Relaxed structures from a DFT study of B on Si's site next to In on Si's site in Si (Fd-3m)

They can include metastable forms and reference structures, such as a clean host or a free molecule. Learned potentials proposed many of the starting structures, and made any amorphous part.

A periodic cell (BInSi254, charge -2), relaxed in DD-r2SCAN (8.5% exact exchange):
256
Lattice="-10.8755 10.8755 10.8755 10.8755 -10.8755 10.8755 10.8755 10.8755 -10.8755" pbc="T T T"
Si 10.874 8.157 -8.157
Si 8.156 10.876 -8.157
Si 9.515 6.797 -6.798
Si 6.797 9.515 -6.797
Si 12.233 9.515 -6.797
Si 10.874 5.438 -5.435
Si 8.156 8.156 -5.435
Si 5.443 10.878 -5.432
Si 14.95 4.094 -4.066
Si 6.79 6.79 -4.084
Si 12.232 6.8 -4.073
Si 9.517 9.514 -4.073
Si 6.812 12.232 -4.066
Si 4.084 14.957 -4.077
Si 16.312 2.724 -2.716
Si 8.154 5.437 -2.722
Si 13.596 5.459 -2.697
Si 5.428 8.155 -2.732
Si 10.878 8.16 -2.71
Si 2.718 10.876 -2.719
Si 8.177 10.878 -2.697
Si 5.442 13.594 -2.717
Si 2.714 16.306 -2.711
Si 14.951 1.363 -1.357
Si 6.79 4.072 -1.369
Si 12.231 4.066 -1.376
Si 4.074 6.785 -1.374
Si 9.512 6.794 -1.361
Si 1.357 9.516 -1.36
Si 6.783 9.513 -1.376
Si 4.081 12.234 -1.357
Si 1.363 14.946 -1.352
Si 1.355 4.095 -1.346
Si 16.306 0 0.007
Si 2.718 2.718 -0.005
Si 8.154 2.719 -0.004
Si 13.594 2.725 0.001
Si 5.436 5.436 -0.004
Si 10.883 5.421 -0.021
Si -0.002 5.451 0.009
Si 2.72 8.152 -0.006
Si 8.139 8.165 -0.02
Si 5.442 10.876 0.001
Si 2.718 13.588 0.007
Si 12.214 6.79 1.335
Si 9.508 9.496 1.335
Si 9.523 -1.36 1.366
Si 14.948 -1.36 1.364
Si 20.392 -1.358 1.356
Si 1.356 1.363 1.357
Si 6.794 1.358 1.356
Si 12.231 1.363 1.356
Si 17.67 1.363 1.361
Si 4.076 4.076 1.356
Si 9.514 4.081 1.353
Si 14.945 4.092 1.367
Si 1.358 6.806 1.366
Si 6.799 6.796 1.353
Si 4.08 9.513 1.357
Si 1.358 12.231 1.364
Si 6.809 12.228 1.367
Si 4.081 14.952 1.361
Si 1.36 17.674 1.356
Si 10.879 -2.723 2.722
Si 16.311 -2.722 2.72
Si 2.716 -0.002 2.717
Si 8.156 0.001 2.719
Si 13.591 0.002 2.721
Si -0.006 2.726 2.717
Si 5.43 2.713 2.719
Si 10.875 2.725 2.718
Si 16.312 2.725 2.719
Si 2.719 5.439 2.719
Si 8.148 5.43 2.724
Si 13.59 5.462 2.722
Si 10.837 8.12 2.661
Si -0.005 8.162 2.721
Si 5.443 8.158 2.718
Si 2.72 10.873 2.722
Si 8.179 10.872 2.722
Si -0.004 13.593 2.72
Si 5.442 13.594 2.719
Si -2.722 16.311 2.721
Si 2.718 16.314 2.718
Si 4.071 -4.07 4.079
Si 6.797 -1.36 4.079
Si 12.233 -1.36 4.079
Si -1.352 1.353 4.079
Si 4.073 1.355 4.079
Si 9.516 1.363 4.077
Si 14.956 1.363 4.081
Si -4.062 4.066 4.082
Si 1.358 4.079 4.079
Si 6.789 4.071 4.074
Si 12.237 4.088 4.075
Si -1.366 6.8 4.081
Si 4.081 6.799 4.077
Si 9.514 6.797 4.058
Si 1.358 9.515 4.079
Si 6.806 9.52 4.076
Si -1.369 12.232 4.074
Si 4.08 12.238 4.081
Si 1.357 14.954 4.079
Si 5.428 -5.424 5.439
Si 2.716 -2.714 5.442
Si 8.155 -2.721 5.439
Si 13.591 -2.723 5.433
Si 0.004 -0.002 5.442
Si 5.436 -0.001 5.441
Si 10.874 0.001 5.438
Si -2.707 2.71 5.439
Si 2.717 2.718 5.441
Si 8.157 2.722 5.438
Si 13.595 2.725 5.437
Si -5.418 5.421 5.43
Si -0.003 5.438 5.439
Si 5.439 5.439 5.438
Si 10.879 5.452 5.434
Si -2.729 8.161 5.434
Si 2.719 8.157 5.438
Si 8.169 8.161 5.434
Si -0.005 10.873 5.433
Si 5.442 10.877 5.437
Si -2.731 13.591 5.433
Si 2.72 13.601 5.443
Si 9.512 -6.795 6.8
Si 6.79 -4.072 6.804
Si 12.232 -4.084 6.795
Si 4.074 -1.355 6.806
Si 9.515 -1.358 6.798
Si 14.947 -1.36 6.789
Si 1.363 1.357 6.806
Si 6.798 1.362 6.797
Si 12.236 1.363 6.796
Si -1.354 4.072 6.804
Si 4.08 4.08 6.797
Si 9.522 4.086 6.791
Si -4.077 6.794 6.8
Si 1.36 6.797 6.798
Si 6.804 6.804 6.791
Si 12.255 6.797 6.798
Si -6.773 9.496 6.804
Si -1.366 9.514 6.795
Si 4.081 9.518 6.796
Si 9.514 9.537 6.798
Si -4.12 12.221 6.756
Si 1.358 12.229 6.789
Si 6.799 12.242 6.799
Si -1.367 14.948 6.791
Si 13.596 -5.459 8.136
Si 10.879 8.161 8.143
Si -2.741 10.878 8.136
Si -5.445 13.588 8.142
Si -0.002 13.585 8.144
Si 10.883 -8.136 8.174
Si 8.154 -5.434 8.158
Si 5.433 -2.714 8.168
Si 10.874 -2.721 8.157
Si 2.72 0.002 8.174
Si 8.153 -0.001 8.159
Si 0.004 2.716 8.168
Si 5.435 2.718 8.158
Si 10.875 2.722 8.156
Si -2.716 5.437 8.158
Si 2.716 5.436 8.159
Si 8.158 5.441 8.154
Si -5.418 8.165 8.173
Si -0.003 8.156 8.157
Si 5.439 8.157 8.156
Si 2.719 10.876 8.156
Si 8.148 10.871 8.164
Si 9.514 -9.509 9.514
Si 6.79 -6.787 9.523
Si 9.508 -4.072 9.523
Si 1.358 -1.36 9.536
Si 6.788 -1.347 9.524
Si 4.084 1.366 9.529
Si 9.515 1.362 9.514
Si -4.069 4.072 9.522
Si 1.37 4.07 9.524
Si 6.799 4.081 9.513
Si -6.792 6.796 9.514
Si -1.354 6.79 9.522
Si 4.08 6.797 9.515
Si 9.522 6.804 9.508
Si -4.062 9.513 9.529
Si 1.358 9.515 9.516
Si 6.789 9.521 9.524
Si -6.806 12.228 9.503
Si -1.373 12.232 9.501
Si 4.063 -4.037 9.557
Si -1.319 1.345 9.557
Si 8.154 -8.152 10.876
Si 5.43 -5.423 10.882
Si 2.728 -2.656 10.943
Si 8.144 -2.714 10.879
Si 0.062 0.011 10.943
Si 5.417 -0.016 10.896
Si 10.872 -0.001 10.877
Si -2.705 2.713 10.882
Si 2.702 2.699 10.896
Si 8.154 2.718 10.877
Si -5.434 5.436 10.876
Si 0.004 5.426 10.879
Si 5.435 5.436 10.877
Si 10.875 5.439 10.873
Si -8.156 8.157 10.87
Si -2.707 8.156 10.885
Si 2.717 8.154 10.877
Si 8.157 8.157 10.873
Si -5.439 10.876 10.87
Si -0.006 10.878 10.869
Si 9.503 -6.782 12.238
Si 6.755 -4.037 12.249
Si 9.506 -1.355 12.238
Si 6.783 1.366 12.228
Si -1.319 4.038 12.249
Si 4.084 4.065 12.228
Si 9.515 4.08 12.233
Si -4.064 6.785 12.238
Si 1.363 6.789 12.238
Si 6.798 6.797 12.233
Si -6.795 9.513 12.232
Si 3.956 -1.167 12.356
Si 1.55 1.239 12.356
B 2.866 0.149 13.446
Si 8.134 -5.416 13.592
Si 5.369 -2.656 13.584
Si 8.139 0.002 13.593
Si 0.062 2.652 13.584
Si 5.417 2.699 13.611
Si -2.699 5.417 13.592
Si 2.72 5.421 13.593
Si -5.432 8.151 13.592
In 1.546 -1.172 14.767
Si 3.956 1.239 14.762
Si 6.788 4.07 14.942
Si 4.074 6.789 14.95
Si 4.102 -4.085 14.974
Si 6.777 -1.36 14.954
Si -1.367 1.384 14.974
Si -4.092 4.095 14.957
Si 1.358 4.059 14.954
Si -1.358 6.792 14.956
Si 5.369 0.011 16.251
Si -2.737 2.74 16.305
Si 2.728 2.652 16.251
Si 0.003 5.429 16.31
Si 5.433 5.426 16.309
Si 2.776 -2.756 16.351
Si -0.038 0.058 16.351
Si 4.063 4.038 17.632
Si 1.338 1.384 17.68
Si 2.715 -0.003 19.009
Si 1.362 -1.356 20.382
Si 0 0.001 21.745

A periodic cell (BInSi254), relaxed in r2SCAN:
256
Lattice="-10.8885 10.8885 10.8885 10.8885 -10.8885 10.8885 10.8885 10.8885 -10.8885" pbc="T T T"
Si 9.526 9.527 -9.526
Si 8.165 10.889 -8.166
Si 12.245 9.525 -6.804
Si 6.805 14.969 -6.798
Si 8.149 8.165 -5.458
Si 13.608 8.166 -5.442
Si 5.448 10.89 -5.438
Si 10.887 10.888 -5.443
Si 5.441 16.302 -5.408
Si 6.8 6.803 -4.087
Si 12.241 6.805 -4.085
Si 4.082 9.528 -4.082
Si 9.503 9.527 -4.104
Si 6.813 12.247 -4.07
Si 4.083 14.951 -4.06
Si 10.851 8.168 -2.752
Si 16.331 2.728 -2.719
Si 8.159 5.441 -2.725
Si 13.603 5.445 -2.721
Si 5.443 8.166 -2.724
Si 2.72 10.889 -2.721
Si 8.18 10.888 -2.706
Si 5.445 13.597 -2.706
Si 4.08 1.36 -1.362
Si 14.971 1.362 -1.361
Si 1.36 4.082 -1.362
Si 6.8 4.08 -1.363
Si 12.241 4.081 -1.361
Si 4.084 6.799 -1.367
Si 9.52 6.8 -1.365
Si 14.95 6.815 -1.351
Si 6.805 9.526 -1.36
Si 12.202 9.518 -1.396
Si 4.081 12.242 -1.352
Si 6.807 14.967 -1.356
Si -0.001 0 0.002
Si 2.721 2.722 0.002
Si 8.149 2.709 -0.001
Si 13.608 2.724 0
Si 5.443 5.442 0
Si 10.852 5.414 0.003
Si 13.476 8.124 -0.043
Si 2.719 8.161 -0.004
Si 8.163 8.164 -0.002
Si 5.443 10.884 0.004
Si 2.72 13.616 -0.004
Si 8.169 13.606 0.002
Si 0.013 16.349 -0.001
Si 5.444 16.33 0
Si 4.085 -1.364 1.362
Si 9.526 -1.36 1.362
Si 14.974 -1.361 1.359
Si 1.362 1.359 1.362
Si 6.795 1.354 1.363
Si 12.245 1.362 1.359
Si 17.693 1.362 1.361
Si -1.361 4.082 1.364
Si 4.082 4.084 1.362
Si 9.503 4.063 1.361
Si 14.966 4.084 1.366
Si 1.359 6.805 1.361
Si 6.805 6.806 1.361
Si 12.202 6.771 1.352
Si -1.363 9.532 1.366
Si 4.081 9.525 1.359
Si 9.53 9.523 1.357
Si 6.805 12.248 1.363
Si 1.359 12.253 1.359
Si -1.341 14.995 1.361
Si 4.081 14.972 1.361
Si 1.367 17.703 1.362
Si 10.888 -2.721 2.722
Si 2.723 -0.002 2.725
Si 8.165 0 2.723
Si 13.612 0.003 2.72
Si 0 2.721 2.725
Si 5.448 2.728 2.724
Si 10.887 2.724 2.722
Si 16.332 2.724 2.724
Si -2.723 5.445 2.729
Si 2.72 5.445 2.723
Si 8.18 5.46 2.722
Si 13.61 5.455 2.722
Si -0.003 8.166 2.724
Si 5.443 8.17 2.719
Si 10.925 8.212 2.724
Si 2.718 10.886 2.72
Si 8.167 10.885 2.719
Si -0.003 13.611 2.722
Si 5.441 13.61 2.722
Si 2.721 16.333 2.723
Si -0.007 19.05 2.724
Si 4.082 -4.084 4.084
Si 9.527 -4.085 4.083
Si 14.968 -4.084 4.083
Si 6.805 -1.362 4.084
Si 12.25 -1.36 4.082
Si 17.684 -1.36 4.076
Si -1.362 1.36 4.085
Si 4.085 1.364 4.084
Si 9.527 1.362 4.083
Si 14.973 1.362 4.087
Si 1.361 4.082 4.085
Si 6.813 4.096 4.081
Si 12.251 4.088 4.081
Si -1.36 6.805 4.091
Si 4.081 6.815 4.077
Si 9.554 6.834 4.077
Si 14.98 6.771 4.129
Si -4.049 9.518 4.13
Si 1.359 9.525 4.087
Si 6.805 9.529 4.083
Si -1.367 12.247 4.081
Si 4.081 12.248 4.082
Si 1.359 14.971 4.083
Si -1.375 17.685 4.081
Si 5.443 -5.442 5.45
Si 13.61 -2.721 5.444
Si 5.444 0.002 5.446
Si 10.889 0.002 5.443
Si 2.721 2.723 5.446
Si 8.168 2.728 5.442
Si 13.61 2.724 5.445
Si 5.444 5.461 5.431
Si 10.892 5.454 5.44
Si 8.169 8.168 5.44
Si -0.003 10.888 5.446
Si 5.441 10.888 5.444
Si -2.733 13.606 5.44
Si 2.718 13.609 5.443
Si -0.007 16.33 5.442
Si 8.163 -2.722 5.45
Si -2.72 2.72 5.45
Si 0.002 5.441 5.451
Si -2.693 8.168 5.48
Si 2.719 8.162 5.451
Si 6.797 -4.076 6.816
Si 12.249 -4.085 6.805
Si 4.078 -1.357 6.806
Si 9.528 -1.359 6.804
Si 1.363 1.358 6.81
Si 6.804 1.368 6.803
Si 12.249 1.362 6.805
Si -1.358 4.079 6.813
Si 4.083 4.106 6.785
Si 9.53 4.09 6.802
Si -4.079 6.8 6.812
Si 1.362 6.796 6.819
Si 6.807 6.81 6.802
Si 12.255 6.834 6.778
Si -6.801 9.522 6.802
Si -1.342 9.527 6.829
Si 4.081 9.528 6.807
Si 9.543 9.522 6.789
Si -4.113 12.243 6.778
Si 1.358 12.249 6.805
Si 6.806 12.249 6.805
Si -1.369 14.968 6.802
Si 4.08 14.97 6.804
Si 5.441 2.758 8.136
Si 13.607 -5.455 8.156
Si 8.16 -5.439 8.172
Si 5.429 -2.708 8.185
Si 10.882 -2.721 8.169
Si 2.721 0 8.177
Si 8.165 0.006 8.167
Si 0.004 2.717 8.176
Si 10.89 2.728 8.164
Si -2.72 5.441 8.173
Si 2.722 5.429 8.183
Si 8.169 5.451 8.163
Si 13.61 5.46 8.152
Si -5.442 8.163 8.168
Si 0.013 8.165 8.183
Si 5.444 8.167 8.165
Si 10.892 8.168 8.163
Si -8.163 10.885 8.165
Si -2.739 10.888 8.152
Si 2.721 10.889 8.168
Si 8.176 10.891 8.156
Si -5.447 13.606 8.163
Si -0.007 13.608 8.164
Si 9.527 -9.528 9.526
Si 6.797 -6.795 9.535
Si 9.516 -4.076 9.535
Si 12.247 -1.361 9.527
Si 6.795 -1.34 9.537
Si 4.091 1.407 9.493
Si 9.528 1.368 9.528
Si 6.809 4.09 9.523
Si 12.251 4.096 9.519
Si -6.805 6.806 9.527
Si -1.358 6.802 9.532
Si 4.083 6.804 9.529
Si 9.53 6.81 9.525
Si -9.527 9.529 9.527
Si -4.085 9.526 9.527
Si 1.367 9.529 9.537
Si 6.811 9.526 9.521
Si -1.375 12.247 9.519
Si -1.334 1.355 9.556
Si 1.366 4.055 9.556
Si 5.486 0.133 10.846
Si 8.163 -8.161 10.889
Si 5.429 -5.426 10.903
Si 10.882 -5.442 10.889
Si 8.147 -2.708 10.902
Si 0.036 0.001 10.934
Si 10.885 0.002 10.888
Si 2.72 2.684 10.934
Si 8.196 2.758 10.891
Si 0.004 5.441 10.89
Si 5.446 5.446 10.886
Si -8.163 8.17 10.889
Si -2.721 8.165 10.889
Si 2.725 8.166 10.893
Si 8.167 8.166 10.888
Si -5.449 10.884 10.889
Si -0.007 10.89 10.885
Si 5.448 10.891 10.884
Si 6.839 1.407 12.241
Si -1.345 4.066 12.245
Si 4.087 4.079 12.245
Si -4.077 6.798 12.248
Si 6.804 6.804 12.249
Si 6.795 -4.074 12.271
Si 1.361 6.804 12.252
In 3.974 -1.253 12.358
Si 1.492 1.228 12.378
Si 8.154 0 13.611
Si 0.021 2.7 13.607
Si 5.398 2.684 13.612
Si -2.713 5.433 13.613
Si 2.725 5.443 13.607
Si 8.15 5.429 13.61
Si -5.44 8.161 13.613
Si 5.44 8.166 13.607
Si 5.486 -2.765 13.744
B 2.492 0.229 13.84
Si 1.492 -1.232 14.84
Si 3.954 1.229 14.84
Si -1.35 1.353 14.964
Si -4.083 4.082 14.971
Si 1.368 4.071 14.964
Si 6.775 4.055 14.966
Si 2.72 -2.677 16.295
Si 0.021 -0.004 16.311
Si 5.398 0.001 16.295
Si -2.721 2.721 16.332
Si 2.725 2.7 16.311
Si 0 5.442 16.332
Si 5.442 5.441 16.329
Si 1.368 1.353 17.682
Si -1.36 4.081 17.692
Si 4.087 4.067 17.678
Si 0 2.721 19.053

A periodic cell (BInSi254, charge -1, net moment 1 μB), relaxed in r2SCAN:
256
Lattice="-10.8885 10.8885 10.8885 10.8885 -10.8885 10.8885 10.8885 10.8885 -10.8885" pbc="T T T"
Si 9.526 9.528 -9.527
Si 8.165 10.889 -8.166
Si 12.246 9.525 -6.803
Si 8.15 8.165 -5.456
Si 5.448 10.89 -5.438
Si 5.44 16.307 -5.414
Si 6.799 6.801 -4.088
Si 12.242 6.804 -4.083
Si 4.082 9.527 -4.082
Si 9.506 9.526 -4.1
Si 6.815 12.247 -4.069
Si 4.084 14.954 -4.062
Si 16.333 2.727 -2.72
Si 8.16 5.442 -2.724
Si 13.609 5.443 -2.723
Si 5.444 8.165 -2.723
Si 10.858 8.17 -2.747
Si 2.721 10.888 -2.721
Si 8.183 10.889 -2.704
Si 5.445 13.599 -2.706
Si 14.971 1.364 -1.361
Si 6.799 4.078 -1.366
Si 12.242 4.083 -1.362
Si 4.082 6.801 -1.365
Si 9.522 6.801 -1.365
Si 14.949 6.814 -1.353
Si 6.807 9.526 -1.359
Si 12.209 9.514 -1.385
Si 4.082 12.242 -1.352
Si 0 0 -0.001
Si 16.335 0.002 -0.003
Si 2.721 2.722 -0.001
Si 8.15 2.71 -0.001
Si 13.609 2.726 0
Si 5.444 5.443 -0.001
Si 10.858 5.419 0.004
Si 13.504 8.126 -0.04
Si 2.72 8.163 -0.003
Si 8.169 8.167 0.001
Si 5.446 10.885 0.005
Si 2.72 13.617 -0.004
Si 0.011 16.348 -0.001
Si 12.209 6.781 1.348
Si 4.084 -1.363 1.362
Si 9.526 -1.361 1.362
Si 14.973 -1.361 1.359
Si 1.363 1.359 1.361
Si 6.796 1.354 1.362
Si 12.246 1.363 1.359
Si 17.693 1.364 1.361
Si -1.359 4.081 1.365
Si 4.082 4.084 1.361
Si 9.506 4.066 1.36
Si 14.967 4.088 1.365
Si 1.358 6.805 1.362
Si 6.807 6.807 1.36
Si -1.367 9.531 1.365
Si 4.082 9.525 1.359
Si 9.537 9.525 1.359
Si 6.809 12.248 1.365
Si 1.358 12.253 1.359
Si -1.344 14.993 1.36
Si 4.083 14.972 1.362
Si 1.368 17.703 1.362
Si 5.447 -2.725 2.724
Si 10.888 -2.723 2.722
Si 2.723 -0.002 2.725
Si 8.165 0 2.723
Si 13.612 0.002 2.72
Si 0.002 2.719 2.723
Si 5.448 2.728 2.724
Si 10.888 2.725 2.722
Si 16.332 2.726 2.724
Si -2.721 5.443 2.723
Si 2.721 5.445 2.722
Si 8.183 5.462 2.723
Si 13.611 5.46 2.721
Si -0.004 8.166 2.724
Si 5.446 8.171 2.719
Si 10.938 8.217 2.727
Si 2.719 10.887 2.72
Si 8.175 10.888 2.721
Si -0.004 13.611 2.722
Si 5.445 13.61 2.722
Si 2.722 16.334 2.723
Si -0.007 19.05 2.724
Si 4.082 -4.083 4.086
Si 9.526 -4.085 4.086
Si 6.805 -1.361 4.086
Si 12.251 -1.361 4.081
Si 17.684 -1.361 4.076
Si -1.36 1.36 4.085
Si 4.085 1.364 4.085
Si 9.528 1.363 4.082
Si 14.974 1.363 4.086
Si -4.083 4.083 4.09
Si 1.361 4.082 4.085
Si 6.815 4.097 4.081
Si 12.254 4.091 4.079
Si -1.361 6.804 4.09
Si 4.082 6.814 4.076
Si 9.559 6.839 4.074
Si 14.984 6.781 4.123
Si -4.06 9.514 4.123
Si 1.358 9.525 4.086
Si 6.809 9.531 4.082
Si -1.37 12.245 4.079
Si 4.082 12.247 4.081
Si 1.358 14.97 4.082
Si -1.376 17.684 4.081
Si 5.444 -5.442 5.449
Si 2.72 -2.722 5.448
Si 8.164 -2.723 5.449
Si 13.61 -2.723 5.444
Si -0.001 0 5.448
Si 5.444 0.001 5.448
Si 10.891 0.001 5.442
Si -2.72 2.721 5.45
Si 2.722 2.722 5.448
Si 8.168 2.727 5.443
Si 13.61 2.725 5.445
Si 0.001 5.442 5.45
Si 5.445 5.46 5.433
Si 10.893 5.456 5.439
Si 8.173 8.17 5.441
Si -0.004 10.888 5.445
Si 5.445 10.889 5.444
Si -2.734 13.605 5.439
Si 2.721 13.608 5.442
Si -0.006 16.33 5.443
Si -2.697 8.17 5.474
Si 2.72 8.162 5.45
Si 9.526 -6.804 6.807
Si 6.797 -4.075 6.817
Si 12.247 -4.085 6.806
Si 4.079 -1.357 6.811
Si 9.529 -1.358 6.803
Si 1.365 1.356 6.814
Si 6.805 1.368 6.805
Si 12.25 1.363 6.804
Si -1.357 4.078 6.814
Si 4.084 4.104 6.788
Si 9.532 4.092 6.801
Si -4.08 6.801 6.811
Si 1.363 6.795 6.819
Si 6.809 6.811 6.801
Si 12.258 6.839 6.773
Si -1.344 9.526 6.827
Si 4.083 9.528 6.806
Si 9.541 9.531 6.792
Si -4.118 12.24 6.773
Si 1.358 12.249 6.804
Si 6.806 12.252 6.806
Si -1.37 14.967 6.801
Si 4.079 14.969 6.803
Si 5.44 2.752 8.141
Si 13.609 5.462 8.149
Si -2.741 10.889 8.149
Si 13.61 -5.452 8.159
Si 8.162 -5.44 8.17
Si 5.434 -2.712 8.184
Si 10.883 -2.723 8.169
Si 2.723 -0.001 8.183
Si 8.167 0.001 8.165
Si 0.005 2.717 8.178
Si 10.889 2.727 8.164
Si -2.72 5.442 8.172
Si 2.721 5.427 8.185
Si 8.168 5.45 8.164
Si -5.445 8.167 8.163
Si 0.011 8.165 8.182
Si 5.445 8.166 8.166
Si 10.892 8.17 8.159
Si 2.722 10.889 8.167
Si 8.173 10.889 8.159
Si -5.448 13.607 8.159
Si -0.006 13.609 8.164
Si 9.526 -9.525 9.526
Si 6.797 -6.794 9.535
Si 12.247 -6.805 9.526
Si 9.516 -4.075 9.535
Si 12.246 -1.361 9.528
Si 6.796 -1.339 9.536
Si 4.096 1.401 9.503
Si 9.527 1.368 9.527
Si -4.079 4.078 9.533
Si 6.809 4.088 9.523
Si 12.252 4.097 9.518
Si -6.804 6.807 9.525
Si -1.357 6.801 9.533
Si 4.084 6.803 9.529
Si 9.532 6.811 9.523
Si -4.085 9.526 9.525
Si 1.368 9.528 9.537
Si 6.809 9.528 9.523
Si -6.809 12.248 9.523
Si -1.376 12.247 9.518
Si -1.329 1.352 9.561
Si 1.37 4.051 9.561
Si 5.484 0.105 10.849
Si 8.164 -8.162 10.888
Si 5.434 -5.427 10.899
Si 10.883 -5.442 10.888
Si 8.148 -2.712 10.899
Si 0.049 0.004 10.939
Si 10.884 0.001 10.889
Si -2.715 2.718 10.892
Si 2.717 2.672 10.939
Si 8.191 2.752 10.893
Si -5.444 5.443 10.888
Si 0.003 5.437 10.892
Si 5.443 5.441 10.889
Si -8.164 8.171 10.887
Si -2.722 8.165 10.888
Si 2.725 8.164 10.893
Si 8.167 8.166 10.888
Si -5.449 10.885 10.887
Si -0.007 10.89 10.884
Si 6.829 1.401 12.237
Si 4.085 4.073 12.247
Si 6.803 6.803 12.248
Si 6.796 -4.075 12.272
Si -1.348 4.069 12.254
Si -4.079 6.801 12.25
Si 1.362 6.801 12.253
In 3.937 -1.216 12.395
Si 1.485 1.236 12.4
Si 8.15 -0.002 13.609
Si 0.024 2.698 13.6
Si 5.393 2.672 13.615
Si -2.715 5.437 13.611
Si 2.722 5.435 13.61
Si 8.148 5.427 13.612
Si 5.439 8.164 13.608
Si 5.484 -2.762 13.716
B 2.53 0.191 13.802
Si 1.485 -1.211 14.848
Si 3.932 1.237 14.847
Si -1.348 1.36 14.971
Si -4.083 4.084 14.974
Si 1.362 4.07 14.971
Si 6.771 4.051 14.963
Si 4.079 6.801 14.97
Si 2.717 -2.672 16.283
Si 0.023 -0.011 16.309
Si 5.393 0.004 16.283
Si -2.719 2.72 16.331
Si 2.733 2.698 16.309
Si 0.001 5.441 16.331
Si 5.44 5.437 16.329
Si 4.085 -1.364 17.684
Si 1.361 1.36 17.681
Si 4.079 4.069 17.68
Si 2.722 -0.001 19.046
Si 0.001 2.72 19.051
Si 1.362 -1.358 20.412
